Relaxed surfaces of W2GeCo3 (P63/mmc)

Miller indices refer to the conventional cell with roughly a = 4.7 Å, c = 7.5 Å. A slab's termination, or an adsorbate's site, needn't be the most stable one. Unless it was free, the lattice is the bulk crystal's, which may come from another functional.

A (0001) slab (12 Co, 4 Ge and 8 W atoms), relaxed in PBEsol with the first 10 atoms held:
24
Lattice="4.7618 0 0 -2.3809 4.1239 0 0 0 29.043" pbc="T T F"
W 2.381 1.375 11.558
Co 0 1.425 12.917
Co -1.147 3.411 12.917
Co 1.147 3.411 12.917
W 2.381 1.375 14.277
Ge 0 0 14.766
W 0 2.749 15.256
Co 1.234 0.712 16.616
Co 3.528 0.712 16.616
Co 2.381 2.699 16.616
Ge 0 0 7.259
W 0 2.749 8.142
Co 1.243 0.717 9.148
Co 3.519 0.717 9.148
Co 2.381 2.689 9.148
W 0 2.749 10.629
Ge 0 0 11.026
W 0 2.749 18.09
Ge 0 0 18.484
W 2.381 1.375 18.825
Co 0 1.39 20.393
Co -1.177 3.429 20.393
Co 1.177 3.429 20.393
W 2.381 1.375 21.276

A (0001) slab (24 Co, 8 Ge and 16 W atoms), relaxed in PBEsol:
48
Lattice="4.7618 0 0 0 8.2477 0 0 0 29.5328" pbc="T T F"
Ge 0 0.023 7.271
W 0 2.722 8.239
W 2.381 6.936 8.198
Co 1.177 4.82 9.142
Co 3.585 4.82 9.142
Co 0 6.799 9.136
Co 1.243 0.734 9.17
Co 3.519 0.734 9.17
Co 2.381 2.754 9.16
W 0 2.741 10.705
W 2.381 6.896 10.673
Ge 0 8.245 11.036
Ge 2.381 4.135 11.054
W 2.381 1.379 11.537
W 0 5.495 11.476
Co 0 1.417 12.939
Co 1.15 3.417 12.93
Co 3.612 3.417 12.93
Co 2.381 5.549 12.921
Co 1.227 7.537 12.93
Co 3.535 7.537 12.93
W 2.381 1.374 14.25
W 0 5.499 14.238
Ge 2.381 4.131 14.762
Ge 0 8.241 14.771
W 0 2.75 15.283
W 2.381 6.872 15.295
Co 1.231 0.707 16.602
Co 3.531 0.707 16.602
Co 2.381 2.707 16.594
Co 1.154 4.835 16.602
Co 3.608 4.835 16.602
Co 0 6.823 16.612
W 0 2.745 17.996
W 2.381 6.876 18.057
Ge 2.381 4.127 18.496
Ge 0 8.237 18.479
W 2.381 1.382 18.828
W 0 5.475 18.86
Co 0 1.37 20.372
Co 1.138 3.39 20.363
Co 3.623 3.39 20.363
Co 2.381 5.573 20.397
Co 1.204 7.552 20.391
Co 3.558 7.552 20.391
W 2.381 1.402 21.294
W 0 5.436 21.335
Ge 2.381 4.1 22.261

A (11-20) slab (30 Co, 10 Ge and 20 W atoms), relaxed in PBEsol:
60
Lattice="7.3964 0 0 0 8.2477 0 0 0 26.5578" pbc="T T F"
Co 1.849 3.96 7.512
Co 5.547 4.288 7.512
Ge 0 0 8.316
Ge 3.698 0 8.316
Co 1.849 1.502 8.528
Co 5.547 6.746 8.528
W 4.079 2.739 8.706
W 7.016 2.739 8.706
W 0.381 5.509 8.706
W 3.317 5.509 8.706
Co 5.547 0.729 9.633
Co 1.849 7.519 9.633
Co 1.849 3.449 9.699
Co 5.547 4.799 9.699
W 0.485 1.337 10.896
W 3.213 1.337 10.896
Co 5.547 2.679 10.878
Co 1.849 5.569 10.878
W 4.184 6.911 10.896
W 6.911 6.911 10.896
Ge 0 4.124 11.01
Ge 3.698 4.124 11.01
Co 5.547 0.693 12.005
Co 1.849 7.555 12.005
Co 1.849 3.399 12.135
Co 5.547 4.848 12.135
Ge 0 0 13.279
Ge 3.698 0 13.279
Co 1.849 1.415 13.279
W 4.193 2.713 13.279
W 6.902 2.713 13.279
W 0.494 5.535 13.279
W 3.204 5.535 13.279
Co 5.547 6.832 13.279
Co 1.849 3.399 14.423
Co 5.547 4.848 14.423
Co 5.547 0.693 14.553
Co 1.849 7.555 14.553
Ge 0 4.124 15.548
Ge 3.698 4.124 15.548
W 0.485 1.337 15.662
W 3.213 1.337 15.662
Co 5.547 2.679 15.68
Co 1.849 5.569 15.68
W 4.184 6.911 15.662
W 6.911 6.911 15.662
Co 5.547 0.729 16.925
Co 1.849 3.449 16.859
Co 5.547 4.799 16.859
Co 1.849 7.519 16.925
W 4.079 2.739 17.852
W 7.016 2.739 17.852
W 0.381 5.509 17.852
W 3.317 5.509 17.852
Co 1.849 1.502 18.029
Co 5.547 6.746 18.029
Ge 0 0 18.242
Ge 3.698 0 18.242
Co 1.849 3.96 19.046
Co 5.547 4.288 19.046

A (10-10) slab (18 Co, 6 Ge and 12 W atoms), relaxed in PBEsol:
36
Lattice="4.7618 0 0 0 7.3964 0 0 0 27.1116" pbc="T T F"
Ge 0 3.723 7.458
Co 1.171 5.684 8.197
Co 3.591 5.684 8.197
Co 0 1.722 8.642
W 2.381 3.404 8.764
W 2.381 0.482 8.938
Co 2.381 5.567 10.115
W 0 6.852 10.089
W 0 4.068 10.157
Co 1.149 1.802 10.688
Co 3.613 1.802 10.688
Ge 2.381 3.67 11.498
Ge 2.381 7.379 11.579
Co 1.146 5.522 12.232
Co 3.615 5.522 12.232
W 0 0.49 12.865
Co 2.381 1.853 12.886
W 0 3.193 12.863
W 2.381 4.188 14.246
Co 0 5.552 14.226
W 2.381 6.891 14.248
Co 1.235 1.824 14.879
Co 3.527 1.824 14.879
Ge 0 3.681 15.532
Ge 0 7.368 15.614
Co 1.232 5.5 16.424
Co 3.53 5.5 16.424
W 2.381 0.37 16.955
Co 0 1.868 16.997
W 2.381 3.153 17.023
W 0 4.18 18.174
W 0 7.102 18.348
Co 2.381 5.42 18.469
Co 1.21 1.986 18.915
Co 3.552 1.986 18.915
Ge 2.381 0.025 19.654

A (11-22) slab (36 Co, 12 Ge and 24 W atoms), relaxed in PBEsol:
72
Lattice="8.2477 0 0 0 8.7967 0 0 0 26.7515" pbc="T T F"
Co 2.684 0.222 7.627
Ge 4.143 1.992 7.995
Ge 0.08 6.185 8.16
W 6.827 1.35 8.45
Co 7.803 3.911 8.366
Co 3.248 4.251 8.388
W 5.579 5.835 8.42
Co 0.658 8.535 8.381
Co 4.755 8.471 8.405
W 2.744 6.68 8.747
W 1.406 2.162 8.778
Co 5.566 3.42 9.186
Co 6.817 7.736 9.28
W 2.767 0.093 10.16
W 1.364 4.508 10.157
Co 3.451 2.624 10.279
Co 7.499 2.739 10.333
Co 0.689 7.037 10.341
Co 4.828 7.145 10.324
Ge 4.114 4.851 10.438
Ge 0.006 0.454 10.485
W 5.48 0.894 10.647
W 6.887 5.299 10.615
Co 1.43 2.086 11.315
Co 2.7 6.47 11.341
W 5.517 3.215 12.109
W 6.86 7.6 12.113
Co 3.415 1.475 12.307
Co 0.721 5.85 12.326
Co 7.529 1.427 12.428
Ge 0.012 3.628 12.401
Co 4.843 5.817 12.405
Ge 4.115 8.029 12.406
W 2.749 4.033 12.641
W 1.385 8.433 12.664
Co 5.546 0.797 13.379
Co 6.826 5.197 13.372
W 1.375 1.961 14.111
W 2.739 6.358 14.087
Co 7.529 0.177 14.346
Co 4.842 4.567 14.323
Ge 0.009 6.762 14.345
Co 3.403 0.144 14.425
Ge 4.112 2.366 14.351
Co 0.709 4.519 14.444
W 6.855 2.779 14.643
W 5.512 7.191 14.639
Co 2.694 3.908 15.436
Co 1.424 8.321 15.411
W 5.484 0.695 16.137
W 6.892 5.1 16.105
Ge 0.01 1.142 16.313
Ge 4.118 5.54 16.266
Co 4.873 3.255 16.418
Co 7.543 7.646 16.427
Co 3.435 7.754 16.411
Co 0.673 3.37 16.473
W 2.759 1.486 16.594
W 1.357 5.901 16.591
Co 5.554 7.055 17.471
Co 6.805 2.574 17.566
W 2.718 3.832 17.974
W 1.38 8.11 18.004
W 6.792 0.159 18.331
W 5.544 4.644 18.302
Co 7.617 6.32 18.346
Co 0.876 1.743 18.364
Co 4.569 2.083 18.385
Co 3.466 6.255 18.37
Ge 4.044 8.605 18.592
Ge 8.228 4.002 18.756
Co 1.439 5.772 19.124

A (10-11) slab (18 Co, 6 Ge and 12 W atoms), relaxed in PBEsol with the first 12 atoms held:
36
Lattice="4.7618 0 0 2.3809 8.4684 0 0 0 24.9452" pbc="T T F"
W 4.762 0.125 10.972
Co 1.147 2.49 11.532
Co 3.615 2.49 11.532
Ge 2.381 4.452 11.811
Co 3.615 6.414 12.089
Co 5.909 6.414 12.089
W 2.381 0.311 12.65
W 4.762 4.21 13.25
Co 4.762 1.522 13.268
Ge 2.381 7.682 13.612
W 2.381 2.685 13.973
Co 2.381 5.373 13.956
W 2.381 2.22 7.722
Co 3.611 4.389 7.991
Co 5.913 4.389 7.991
Ge 4.762 6.49 8.029
Co 1.126 0.045 8.508
Co 3.636 0.045 8.508
W 4.762 2.326 9.034
W 2.381 6.197 9.598
Co 2.381 3.515 9.704
Ge 2.381 1.153 10.118
Co 4.762 7.294 10.267
W 4.762 4.697 10.414
W 4.762 6.64 14.592
Co 1.237 0.49 15.192
Co 3.525 0.49 15.192
Ge 4.762 2.517 15.286
Co 3.527 4.449 15.807
Co 5.996 4.449 15.807
W 2.381 6.73 16.118
W 2.381 2.301 16.65
Co 4.762 8.057 17.037
W 4.762 0.678 17.302
Ge 4.762 5.75 17.311
Co 4.762 3.077 17.467

A (10-13) slab (30 Co, 10 Ge and 20 W atoms), relaxed in PBEsol with the first 20 atoms held:
60
Lattice="4.7618 0 0 2.3809 14.414 0 0 0 25.1185" pbc="T T F"
W 2.381 9.946 10.612
Co 3.528 12.435 10.708
Co 5.996 12.435 10.708
W 2.381 0.466 10.829
Co 4.762 4.069 11.4
Ge 2.381 7.335 11.602
Co 4.762 10.6 11.804
W 2.381 14.203 12.375
Co 1.234 2.235 12.497
Co 3.528 2.235 12.497
W 2.381 4.724 12.593
W 4.762 6.406 12.728
Ge 4.762 12.772 12.66
Co 3.615 8.895 12.824
Co 5.909 8.895 12.824
W 2.381 11.341 12.945
Co 2.381 0.53 13.516
Ge 4.762 3.795 13.718
Co 2.381 7.061 13.92
W 4.762 10.664 14.491
Ge 2.381 14.201 7.358
Co 2.381 3.357 7.836
Ge 2.381 5.571 8.088
Co 3.539 9.337 8.387
Co 5.984 9.337 8.387
W 4.762 6.945 8.452
Co 1.228 1.549 8.565
Co 3.534 1.549 8.565
W 2.381 11.819 8.575
W 4.762 13.647 8.613
W 4.762 3.968 8.806
Co 2.381 7.591 9.227
Ge 4.762 11.051 9.22
Co 2.381 14.146 9.705
W 2.381 3.34 10.271
Co 1.169 5.751 10.307
Co 3.592 5.751 10.307
Ge 4.762 1.885 10.543
W 4.762 8.291 10.557
Co 3.533 13.074 14.619
Co 5.991 13.074 14.619
W 4.762 1.203 14.702
Ge 2.381 9.29 14.74
W 2.381 2.852 14.769
Co 1.209 5.389 15.017
Co 3.553 5.389 15.017
W 4.762 7.814 15.071
Co 2.381 11.448 15.93
Ge 2.381 0.152 16.005
Co 4.762 3.549 16.102
W 2.381 7.181 16.516
W 4.762 11.942 16.629
Co 3.602 9.559 16.674
Co 5.922 9.559 16.674
W 2.381 13.825 16.675
W 2.381 4.214 16.874
Co 1.163 1.812 16.957
Co 3.599 1.812 16.957
Ge 4.762 5.571 17.241
Co 4.762 7.782 17.504

A (11-21) slab (30 Co, 10 Ge and 20 W atoms), relaxed in PBEsol with the first 21 atoms held:
60
Lattice="8.2477 0 0 4.1239 7.7702 0 0 0 26.0306" pbc="T T F"
W 9.622 5.845 11.145
Ge 4.124 6.311 11.295
W 6.873 6.777 11.445
Co 7.535 4.199 11.82
Co 6.823 0.301 11.861
Co 3.411 4.173 11.903
W 2.749 1.595 12.278
Ge 8.248 2.061 12.428
W 5.498 2.527 12.578
Co 9.672 3.821 12.995
Co 4.836 7.693 13.036
Co 8.96 7.72 12.953
W 5.498 5.115 13.411
Ge 8.248 5.582 13.561
W 10.997 6.048 13.711
Co 3.411 3.47 14.087
Co 6.823 7.342 14.128
Co 7.535 3.443 14.169
W 6.873 0.865 14.544
Ge 4.124 1.332 14.694
W 1.375 1.798 14.845
Co 3.896 5.539 7.473
Ge 8.122 3.511 7.764
W 2.557 3.135 8.046
W 5.492 3.975 8.291
Co 5.007 1.63 8.449
Co 8.762 1.326 8.461
Co 9.711 5.259 8.501
Ge 8.256 7.074 8.779
W 5.428 6.669 9.03
W 10.923 7.423 9.282
Co 2.694 1.005 9.385
Co 3.422 4.885 9.569
Co 7.541 4.96 9.554
W 6.906 2.296 10.065
Ge 4.098 2.721 10.264
W 9.593 3.209 10.293
Co 4.82 0.587 10.716
Co 0.74 0.701 10.664
Co 5.561 4.528 10.707
Co 5.571 3.112 15.289
Co 8.948 6.954 15.322
Co 4.829 7.062 15.27
W 9.608 4.429 15.683
Ge 4.115 4.908 15.695
W 6.912 5.35 15.92
Co 3.451 2.733 16.427
Co 7.548 2.742 16.465
Co 10.935 6.682 16.492
W 2.677 0.181 16.824
W 5.421 0.983 16.953
Ge 8.241 0.618 17.17
Co 1.503 2.375 17.5
Co 4.775 6.086 17.537
Co 8.872 6.26 17.513
W 5.543 3.754 17.734
W 2.669 4.541 17.911
Ge 8.292 4.056 18.334
Co 6.812 5.86 18.387
Co 3.97 2.149 18.535

A (10-12) slab (24 Co, 8 Ge and 16 W atoms), relaxed in PBEsol:
48
Lattice="4.7618 0 0 0 11.0784 0 0 0 25.5646" pbc="T T F"
W 0 2.561 7.819
Co 1.168 0.161 7.861
Co 3.594 0.161 7.861
Co 0 5.157 8.278
Ge 0 7.41 8.285
W 2.381 8.878 8.356
Ge 2.381 1.99 8.506
Co 0 9.651 8.982
W 2.381 5.945 9.307
Co 1.154 3.68 9.593
Co 3.608 3.68 9.593
W 0 1.114 9.964
W 2.381 10.59 10.185
Co 1.212 8.043 10.392
Co 3.55 8.043 10.392
Co 2.381 2.012 10.922
W 0 5.748 10.876
Ge 0 9.819 11.402
Ge 2.381 4.285 11.49
Co 2.381 6.615 11.789
W 0 3.001 11.94
Co 1.237 0.546 12.306
Co 3.525 0.546 12.306
W 2.381 9.121 12.602
W 0 7.561 12.963
Co 1.144 5.058 13.258
Co 3.618 5.058 13.258
W 2.381 2.603 13.625
Co 0 10.067 13.776
Ge 0 1.319 14.074
Ge 2.381 6.863 14.163
Co 0 3.592 14.643
W 2.381 10.935 14.688
Co 1.169 8.639 15.173
Co 3.593 8.639 15.173
W 0 6.092 15.38
W 2.381 4.49 15.601
Co 1.227 1.924 15.971
Co 3.535 1.924 15.971
W 0 10.738 16.257
Co 2.381 7.031 16.582
Ge 0 3.614 17.059
W 0 7.804 17.208
Co 2.381 0.446 17.286
Ge 2.381 9.272 17.28
W 2.381 3.043 17.745
Co 1.213 5.443 17.703
Co 3.549 5.443 17.703

A (21-30) slab (42 Co, 14 Ge and 28 W atoms), relaxed in PBEsol with the first 38 atoms held:
84
Lattice="7.3964 0 0 0 12.5986 0 0 0 26.6141" pbc="T T F"
Ge 0 8.999 10.969
Ge 3.698 8.999 10.969
Co 5.547 1.366 11.181
Co 5.547 7.6 11.238
W 0.49 6.299 11.489
W 3.208 6.299 11.489
Co 1.849 12.566 11.451
W 4.188 3.6 12.008
W 6.907 3.6 12.008
Co 5.547 9.932 12.046
Co 1.849 2.299 12.258
Co 1.849 8.533 12.315
Ge 0 0.9 12.528
Ge 3.698 0.9 12.528
Co 5.547 5.866 12.74
Co 5.547 12.099 12.797
Co 1.849 4.467 13.009
W 0.49 10.799 13.047
W 3.208 10.799 13.047
Co 5.547 1.833 13.605
W 4.188 8.099 13.567
W 6.907 8.099 13.567
Co 1.849 6.798 13.817
Co 1.849 0.434 13.874
Ge 0 5.399 14.086
Ge 3.698 5.399 14.086
Co 5.547 10.365 14.299
Co 5.547 4 14.356
W 0.49 2.7 14.606
W 3.208 2.7 14.606
Co 1.849 8.966 14.568
W 4.188 0 15.125
W 6.907 0 15.125
Co 5.547 6.332 15.163
Co 1.849 4.933 15.433
Co 1.849 11.298 15.376
Ge 0 9.899 15.645
Ge 3.698 9.899 15.645
Co 1.849 8.19 7.647
Co 5.547 8.496 7.587
Co 5.547 11.179 8.221
W 0.398 9.924 8.548
W 3.3 9.924 8.548
Co 5.547 0.694 9.005
W 4.085 7.212 9.049
W 7.01 7.212 9.049
Co 1.849 5.969 9.138
Co 1.849 12.145 9.104
Ge 0.004 4.465 9.245
Ge 3.695 4.465 9.245
Co 5.547 9.453 9.639
Co 5.547 3.064 9.683
Co 1.849 8.106 9.886
W 0.412 1.824 10.077
W 3.286 1.824 10.077
Co 5.547 5.446 10.387
W 4.125 11.737 10.435
W 6.97 11.737 10.435
Co 1.849 3.999 10.665
Co 1.849 10.427 10.661
Co 5.547 2.309 15.946
Co 5.547 8.47 15.963
W 0.497 7.196 16.139
W 3.201 7.196 16.139
Co 1.849 0.852 16.215
W 4.103 4.512 16.594
W 6.991 4.512 16.594
Co 5.547 10.807 16.72
Co 1.849 3.198 16.88
Co 1.849 9.445 16.975
Ge 3.709 1.829 17.349
Ge 7.386 1.829 17.349
Co 5.547 0.33 17.492
Co 5.547 6.695 17.473
W 0.392 11.69 17.565
W 3.306 11.69 17.565
Co 1.849 5.43 17.668
W 4.109 8.973 18.098
W 6.986 8.973 18.098
Co 1.849 7.801 18.522
Ge 0.005 6.346 18.714
Ge 3.693 6.346 18.714
Co 1.849 10.357 19.027
Co 5.547 10.745 18.967

A (20-21) slab (36 Co, 12 Ge and 24 W atoms), relaxed in PBEsol with the first 26 atoms held:
72
Lattice="4.7618 0 0 2.3809 15.3569 0 0 0 26.1946" pbc="T T F"
Ge 2.381 2.455 10.88
W 2.381 14.352 11.342
Co 3.615 7.99 11.683
Co 5.909 7.99 11.683
W 4.762 10.421 11.673
Co 2.381 0.291 11.756
Ge 2.381 6.017 11.873
Co 2.381 11.743 11.99
W 4.762 1.614 12.072
Co 1.147 4.045 12.063
Co 3.615 4.045 12.063
W 4.762 13.039 12.403
Ge 2.381 9.58 12.866
W 4.762 6.12 13.329
W 2.381 2.189 13.66
Co 2.381 7.416 13.742
Co 3.615 15.115 13.669
Co 5.909 15.115 13.669
Ge 2.381 13.142 13.859
Co 4.762 3.511 13.976
Co 3.615 11.17 14.049
Co 5.909 11.17 14.049
W 4.762 8.739 14.059
W 2.381 4.807 14.39
Ge 4.762 1.348 14.852
W 4.762 13.245 15.315
W 2.381 0.155 7.652
Co 4.762 1.436 7.691
Ge 4.762 7.012 7.778
Co 3.476 8.991 7.829
Co 6.047 8.991 7.829
W 2.381 11.569 7.991
Co 4.762 13.059 7.963
Co 1.161 4.971 8.138
Co 3.601 4.971 8.138
W 2.381 2.753 8.259
W 2.381 14.243 8.508
Ge 4.762 10.738 8.563
W 2.381 7.141 9.239
Co 1.139 0.893 9.668
Co 3.622 0.893 9.668
W 4.762 3.288 9.653
Co 4.762 8.557 9.763
Co 2.381 4.638 10.018
Co 3.541 12.215 10.025
Co 5.983 12.215 10.025
Ge 4.762 14.215 9.978
W 2.381 9.821 10.114
W 4.762 5.97 10.443
W 2.381 9.317 15.604
Ge 4.762 4.958 15.74
Co 1.222 6.941 15.698
Co 3.54 6.941 15.698
Co 2.381 14.532 15.719
W 2.381 0.553 16.046
Co 4.762 10.578 15.959
Co 1.235 2.937 16.075
Co 3.527 2.937 16.075
W 2.381 11.926 16.435
Ge 4.762 8.424 17.105
W 2.381 5.003 17.214
W 4.762 1.005 17.561
Co 3.563 14.06 17.586
Co 5.96 14.06 17.586
Co 4.762 6.127 17.765
W 2.381 7.602 17.759
Co 3.472 10.127 17.913
Co 6.051 10.127 17.913
Ge 4.762 12.078 17.909
Co 2.381 2.542 18.075
W 4.762 3.693 18.072
Ge 2.381 0.359 18.769

A (11-23) slab (36 Co, 12 Ge and 24 W atoms), relaxed in PBEsol with the first 29 atoms held:
72
Lattice="8.2477 0 0 4.1239 10.2823 0 0 0 24.9848" pbc="T T F"
Co 7.535 1.54 10.733
W 9.622 9.987 10.676
Co 3.411 1.479 10.795
Co 6.823 6.651 10.764
W 1.375 3.314 10.852
Ge 4.124 3.667 11.192
W 6.873 4.019 11.533
Co 1.425 0.682 11.62
Co 4.836 5.854 11.589
Co 8.96 5.793 11.652
W 10.997 7.628 11.708
Ge 8.248 7.981 12.049
W 5.498 8.333 12.389
Co 7.535 10.168 12.446
Co 2.699 4.997 12.477
Co 11.659 10.108 12.508
W 5.498 1.66 12.565
Ge 8.248 2.013 12.905
W 2.749 2.365 13.245
Co 8.96 4.2 13.302
Co 9.672 9.311 13.333
Co 4.836 4.14 13.364
W 6.873 5.974 13.421
Ge 4.124 6.327 13.761
W 9.622 6.679 14.102
Co 6.823 3.343 14.189
Co 7.535 8.454 14.221
Co 11.659 8.514 14.158
W 1.375 0.006 14.277
Co 3.424 4.993 7.537
Ge 4.345 7.1 7.516
W 9.832 6.671 7.803
Co 8.844 9.071 8.204
Co 9.692 4.069 8.295
W 6.869 7.462 8.329
Co 4.985 9.339 8.282
Ge 4.033 1 8.457
W 6.773 0.615 8.597
Co 10.999 8.358 8.933
Co 7.677 3.012 8.981
Co 3.391 3.198 8.999
W 1.368 1.392 9.092
W 5.398 4.974 9.25
Ge 8.06 5.308 9.289
Co 5.556 2.363 9.798
W 2.76 5.649 9.868
Co 4.818 7.434 9.884
Co 9.012 7.509 9.907
W 6.897 9.285 10.05
Ge 4.148 9.594 10.4
Ge 4.159 0.408 14.533
W 6.892 0.696 14.897
Co 8.971 2.485 15.048
Co 4.814 2.566 15.07
W 2.737 4.338 15.079
Co 5.579 7.598 15.145
Ge 8.013 4.672 15.724
W 5.388 5.01 15.699
Co 3.397 6.761 15.939
W 9.693 8.615 15.926
Co 2.717 1.695 15.957
Co 7.705 6.982 15.958
W 6.88 9.416 16.345
Co 9.683 5.934 16.634
Ge 4.219 8.841 16.566
Co 4.786 0.682 16.716
Co 0.645 0.861 16.743
W 6.879 2.474 16.688
W 1.531 3.311 17.153
Co 6.8 0.049 17.375
Ge 4.336 2.927 17.426
Co 3.378 4.993 17.426

A (20-23) slab (42 Co, 14 Ge and 28 W atoms), relaxed in PBEsol with the first 29 atoms held:
84
Lattice="4.7618 0 0 2.3809 19.2843 0 0 0 25.7185" pbc="T T F"
W 2.381 5.168 11.111
Ge 2.381 13.993 11.324
W 2.381 18.218 11.274
W 2.381 9.768 11.375
W 4.762 3.534 11.537
Co 4.762 6.178 12.022
Co 3.615 15.868 11.964
Co 5.909 15.868 11.964
Ge 4.762 8.511 12.115
Co 4.762 10.843 12.208
Co 1.147 1.153 12.266
Co 3.615 1.153 12.266
W 4.762 13.487 12.693
Ge 2.381 3.028 12.906
W 2.381 7.253 12.855
W 4.762 18.088 12.957
W 2.381 11.854 13.119
Co 1.147 4.904 13.546
Co 3.615 4.904 13.546
Co 2.381 14.497 13.603
Ge 2.381 16.83 13.697
Co 1.234 9.472 13.848
Co 3.528 9.472 13.848
Co 2.381 19.162 13.79
W 4.762 2.522 14.275
W 4.762 15.572 14.437
W 4.762 7.123 14.538
Ge 4.762 11.347 14.488
W 2.381 0.889 14.701
Ge 4.762 2.418 7.364
Co 4.762 5.496 7.622
Co 3.556 14.793 7.703
Co 5.967 14.793 7.703
Ge 4.762 16.775 7.978
W 4.762 7.771 8.221
W 2.381 1.597 8.374
W 4.762 12.61 8.488
W 2.381 6.049 8.551
Co 2.381 8.745 8.686
Ge 2.381 11.036 8.738
Co 3.505 18.595 8.844
Co 6.018 18.595 8.844
Co 1.225 3.771 8.933
Co 3.537 3.771 8.933
Co 2.381 13.375 8.993
W 2.381 16.139 9.498
W 4.762 9.915 9.783
W 4.762 1.408 9.85
Ge 4.762 5.566 9.859
W 4.762 14.559 10.048
Co 1.234 7.545 10.332
Co 3.527 7.545 10.332
Co 4.762 17.113 10.343
Ge 2.381 0.148 10.611
Co 2.381 2.559 10.606
Co 3.594 12.08 10.651
Co 5.93 12.08 10.651
Co 2.381 3.487 15.194
Ge 2.381 5.911 15.19
Co 3.548 13.26 15.162
Co 5.976 13.26 15.162
Co 2.381 8.224 15.465
Co 3.616 17.793 15.479
Co 5.908 17.793 15.479
W 2.381 10.778 15.761
Ge 4.762 0.479 15.953
W 4.762 4.604 16.029
W 2.381 15.43 16.035
W 4.762 9.18 16.318
Co 4.762 11.964 16.823
Co 1.185 2.31 16.875
Co 3.577 2.31 16.875
Co 1.124 6.717 16.964
Co 3.638 6.717 16.964
Ge 4.762 14.306 17.074
Co 4.762 16.599 17.13
W 2.381 0.024 17.268
W 2.381 12.732 17.32
W 2.381 4.407 17.352
W 2.381 17.577 17.592
Ge 2.381 8.548 17.826
Co 3.583 10.536 18.101
Co 5.94 10.536 18.101
Co 4.762 0.567 18.189

A (10-13) slab (60 Co, 20 Ge and 40 W atoms), relaxed in PBEsol:
120
Lattice="4.7618 0 0 0 28.828 0 0 0 25.3206" pbc="T T F"
Ge 0 28.628 7.381
Co 2.381 3.341 7.853
Co 0 17.76 7.853
Ge 2.381 5.561 8.04
Ge 0 19.974 8.044
W 0 6.909 8.413
Co 1.221 9.318 8.357
Co 3.541 9.318 8.357
W 2.381 21.333 8.446
Co 1.154 23.709 8.418
Co 3.607 23.709 8.418
Co 1.227 1.549 8.596
Co 3.535 1.549 8.596
W 2.381 11.762 8.627
W 0 26.248 8.578
W 2.381 28.088 8.644
W 0 13.676 8.724
Co 1.163 16.01 8.7
Co 3.599 16.01 8.7
W 0 3.953 8.794
W 2.381 18.352 8.818
Ge 0 11.054 9.147
Ge 2.381 25.494 9.067
Co 2.381 7.574 9.192
Co 0 21.957 9.231
Co 2.381 14.124 9.417
Co 0 28.545 9.731
W 2.381 3.352 10.302
Co 1.17 5.739 10.274
Co 3.592 5.739 10.274
W 0 17.731 10.313
Co 1.208 20.122 10.299
Co 3.554 20.122 10.299
W 0 8.273 10.513
Ge 0 1.87 10.558
W 2.381 9.947 10.598
Ge 2.381 16.236 10.633
W 2.381 22.67 10.567
W 0 24.339 10.62
Co 1.226 12.469 10.687
Co 3.536 12.469 10.687
Co 1.161 26.799 10.7
Co 3.601 26.799 10.7
W 2.381 0.459 10.896
W 0 14.867 10.942
Co 0 4.069 11.369
Co 2.381 18.447 11.389
Ge 2.381 7.308 11.572
Co 0 10.605 11.629
Ge 0 21.702 11.602
Co 2.381 24.986 11.666
W 2.381 14.169 12.367
W 0 28.597 12.387
Co 1.228 2.235 12.5
Co 3.534 2.235 12.5
W 0 6.387 12.618
Co 1.148 16.621 12.555
Co 3.613 16.621 12.555
W 2.381 20.772 12.647
W 2.381 4.772 12.673
Ge 0 12.772 12.66
W 0 19.157 12.702
Ge 2.381 27.186 12.66
Co 1.148 8.923 12.766
Co 3.613 8.923 12.766
Co 1.228 23.309 12.821
Co 3.534 23.309 12.821
W 0 25.775 12.934
W 2.381 11.376 12.954
Co 2.381 0.558 13.655
Ge 0 3.842 13.719
Co 0 14.939 13.692
Ge 2.381 18.236 13.748
Co 2.381 7.097 13.932
Co 0 21.475 13.952
W 0 10.678 14.378
W 2.381 25.085 14.425
Co 1.226 13.075 14.634
Co 3.536 13.075 14.634
Co 1.161 27.573 14.621
Co 3.601 27.573 14.621
W 0 1.205 14.701
Ge 2.381 9.308 14.688
W 2.381 15.597 14.723
W 2.381 2.874 14.753
W 0 17.271 14.808
Ge 0 23.674 14.762
Co 1.208 5.422 15.022
Co 3.554 5.422 15.022
W 0 7.814 15.007
Co 1.17 19.805 15.047
Co 3.592 19.805 15.047
W 2.381 22.192 15.018
Co 0 25.827 15.59
Co 2.381 11.421 15.904
Co 0 3.587 16.089
Co 2.381 17.97 16.128
Ge 0 14.49 16.174
Ge 2.381 0.05 16.254
W 2.381 7.192 16.503
W 0 21.591 16.526
Co 1.163 9.535 16.62
Co 3.599 9.535 16.62
W 0 11.868 16.596
W 2.381 13.783 16.694
Co 1.227 23.995 16.724
Co 3.535 23.995 16.724
W 2.381 26.284 16.677
W 0 28.124 16.742
Co 1.154 1.836 16.902
Co 3.607 1.836 16.902
W 2.381 4.212 16.875
W 0 18.635 16.908
Co 1.221 16.226 16.964
Co 3.541 16.226 16.964
Ge 0 5.57 17.276
Ge 2.381 19.983 17.28
Co 0 7.784 17.467
Co 2.381 22.203 17.467
Ge 0 25.744 17.94
